Relaxed structures from a DFT study of gaseous VOCl; name: chlorooxovanadium

They can include metastable forms and fragments. An ion may have rearranged or come apart. Learned potentials proposed many of the starting structures.

The neutral form of VOCl (1 Cl, 1 O and 1 V atoms, triplet), relaxed in ωB97X-D3(BJ):
3
pbc="F F F"
V -0.378 0.028 -0.138
O -0.884 -1.416 -0.492
Cl 1.262 1.388 0.63

The cation of VOCl (1 Cl, 1 O and 1 V atoms, charge +1, doublet), relaxed in ωB97X-D3(BJ):
3
pbc="F F F"
V -0.602 0.191 -0.193
O -0.526 -1.312 -0.358
Cl 1.128 1.121 0.551

The anion of VOCl (1 Cl, 1 O and 1 V atoms, charge -1, quartet), relaxed in ωB97X-D3(BJ):
3
pbc="F F F"
V -0.453 0.064 -0.168
O -0.831 -1.496 -0.44
Cl 1.284 1.432 0.607
